Relaxed surfaces of In5Sb3AsBi (R3m)

Miller indices refer to the conventional cell with roughly a = 4.6 Å, c = 56.2 Å. A slab's termination, or an adsorbate's site, needn't be the most stable one. Unless it was free, the lattice is the bulk crystal's, which may come from another functional.

A (11-20) slab (5 As, 5 Bi, 25 In and 15 Sb atoms), relaxed in r2SCAN+rVV10:
50
Lattice="7.9065 0 0 2.6355 18.7977 0 0 0 23.5897" pbc="T T F"
Bi 7.686 10.1 6.787
Sb 7.694 2.927 6.901
Sb 2.828 13.982 6.921
Sb 7.818 17.852 6.928
As 2.686 6.451 7.355
In 7.585 0.253 7.718
In 2.196 11.35 7.666
In 8.391 15.246 7.733
In 2.171 3.964 7.869
In 8.299 7.548 7.978
In 6.744 11.106 9.349
In 6.67 3.728 9.438
In 3.9 14.855 9.394
In 6.712 18.644 9.412
Sb 4.025 2.687 9.512
Bi 4.042 10.059 9.45
Sb 6.601 13.95 9.471
Sb 4.034 17.718 9.482
As 6.55 6.387 9.618
In 3.916 7.133 9.593
Sb 7.915 2.721 11.795
In 2.681 3.664 11.795
As 2.624 6.339 11.795
In 7.921 7.135 11.795
Bi 7.934 10.078 11.795
In 2.729 11.111 11.795
Sb 2.69 13.953 11.795
In 7.925 14.878 11.795
Sb 7.946 17.725 11.795
In 2.704 18.679 11.795
As 6.55 6.387 13.972
In 3.916 7.133 13.997
Sb 4.025 2.687 14.078
Bi 4.042 10.059 14.139
Sb 6.601 13.95 14.119
Sb 4.034 17.718 14.108
In 6.67 3.728 14.152
In 6.744 11.106 14.24
In 3.9 14.855 14.196
In 6.712 18.644 14.178
In 8.299 7.548 15.611
In 2.171 3.964 15.721
In 7.585 0.253 15.872
In 2.196 11.35 15.924
In 8.391 15.246 15.857
As 2.686 6.451 16.234
Sb 7.694 2.927 16.689
Sb 2.828 13.982 16.669
Sb 7.818 17.852 16.662
Bi 7.686 10.1 16.803

A (10-11) slab (3 As, 3 Bi, 15 In and 9 Sb atoms), relaxed in r2SCAN+rVV10 with the first 10 atoms held:
30
Lattice="4.5648 0 0 -2.2824 18.8438 0 0 0 24.6431" pbc="T T F"
Sb 2.282 18.057 11.174
In 2.282 15.235 11.371
Bi 2.282 10.351 11.714
In 2.282 7.445 11.918
Sb 2.282 3.081 12.223
In 2.282 0.273 12.42
Sb 0 14.352 12.754
In 0 11.535 12.952
As 0 6.802 13.284
In 0 4.15 13.469
Sb 0 17.981 7.031
Bi 0 10.16 7.307
Sb 0 2.951 7.963
In 0 15.479 8.101
In 0 0.148 8.412
In 0 7.696 8.737
Sb 2.282 13.971 8.81
In 2.282 11.044 8.879
In 2.282 3.662 9.406
As 2.282 6.437 9.476
Sb 0 18.151 15.156
In 0 15.227 15.443
In 0 7.739 15.754
Bi 0 10.693 15.765
In 0 0.662 15.859
Sb 0 3.392 16.312
In 2.282 12.255 16.427
In 2.282 4.901 16.8
Sb 2.282 14.913 17.105
As 2.282 7.394 17.179

A (11-23) slab (5 As, 5 Bi, 25 In and 15 Sb atoms), relaxed in r2SCAN+rVV10 with the first 20 atoms held:
50
Lattice="7.9065 0 0 -1.3178 18.9357 0 0 0 25.657" pbc="T T F"
Sb 0 1.691 10.751
In 2.636 2.662 10.869
As 2.636 5.302 11.19
In 0 6.033 11.278
Bi 0 8.925 11.63
In 2.636 10.012 11.762
Sb 2.636 12.815 12.102
In 0 13.786 12.22
Sb 0 16.594 12.561
In 2.636 17.557 12.678
Sb 3.953 1.416 13.017
In 6.589 2.387 13.135
As 6.589 5.027 13.455
In 3.953 5.758 13.544
Bi 3.953 8.65 13.895
In 6.589 9.736 14.027
Sb 6.589 12.54 14.368
In 3.953 13.51 14.486
Sb 3.953 16.318 14.827
In 6.589 17.282 14.944
Sb 2.642 13.304 7.334
Sb -0.172 17.371 7.734
Sb 3.66 2.233 8.224
In 1.334 10.923 8.206
In 0.402 14.697 8.227
In 2.255 18.416 8.667
As 6.67 5.662 8.968
Bi 3.875 9.403 9.053
In 6.074 3.145 9.232
In 6.645 10.36 9.445
In 4.379 6.649 9.739
Sb 6.502 13.198 9.823
In 3.779 14.039 9.831
Sb 3.96 16.871 10.257
In 6.653 17.801 10.317
Sb 0.08 1.138 15.232
In 2.724 2.167 15.489
As 2.63 4.841 15.662
In -0.003 5.664 15.745
In 0.497 13.65 16.211
Bi -0.073 8.542 16.378
In 3.034 9.727 16.453
In 2.208 17.4 16.749
In 6.125 2.127 17.038
Sb 2.914 12.514 16.956
In 4.607 5.833 17.193
Sb -0.21 16.121 17.299
As 6.746 4.487 17.836
Sb 3.731 1.015 17.888
Bi 5.217 8.515 18.122

A (01-12) slab (6 As, 6 Bi, 30 In and 18 Sb atoms), relaxed in r2SCAN+rVV10 with the first 20 atoms held:
60
Lattice="9.1297 0 0 0 18.9815 0 0 0 25.5416" pbc="T T F"
In 2.282 18.43 11.145
In 6.847 18.43 11.145
Sb 2.282 2.236 11.536
Sb 6.847 2.236 11.536
In 2.282 6.567 12.143
In 6.847 6.567 12.143
Bi 2.282 9.453 12.548
Bi 6.847 9.453 12.548
In 0 3.022 12.977
In 4.565 3.022 12.977
In 2.282 14.301 13.227
In 6.847 14.301 13.227
As 0 5.655 13.346
As 4.565 5.655 13.346
Sb 2.282 17.102 13.62
Sb 6.847 17.102 13.62
In 0 10.353 14.005
In 4.565 10.353 14.005
Sb 0 13.15 14.397
Sb 4.565 13.15 14.397
Sb 0.029 3.237 7.301
Sb 4.536 3.237 7.301
In 5.436 0.666 7.675
In 8.258 0.666 7.675
Bi 0.01 10.195 8.118
Bi 4.555 10.195 8.118
In 2.282 3.414 8.987
In 6.847 3.579 8.996
In 0.041 7.495 9.004
In 4.524 7.495 9.004
As 2.282 6.112 9.522
As 6.847 6.212 9.514
Sb 0.027 17.74 9.592
Sb 4.538 17.74 9.592
In 4.589 14.96 9.818
In 9.106 14.96 9.818
In 2.282 10.614 9.893
In 6.847 10.553 9.876
Sb 2.282 13.529 10.409
Sb 6.847 13.474 10.431
In 0.039 17.619 15.229
In 4.526 17.619 15.229
Sb 0.005 1.555 15.437
Sb 4.56 1.555 15.437
In 4.586 6.034 15.987
In 9.109 6.034 15.987
In 6.847 2.934 16.261
In 2.282 2.963 16.267
Bi 4.649 8.951 16.565
Bi 9.046 8.951 16.565
As 2.282 5.333 17.206
As 6.847 5.283 17.234
In 0.154 13.892 17.205
In 4.411 13.892 17.205
In 2.282 10.347 17.346
In 6.847 10.646 17.377
Sb 0.834 16.631 17.726
Sb 3.731 16.631 17.726
Sb 6.847 13.127 18.519
Sb 2.282 12.699 18.675
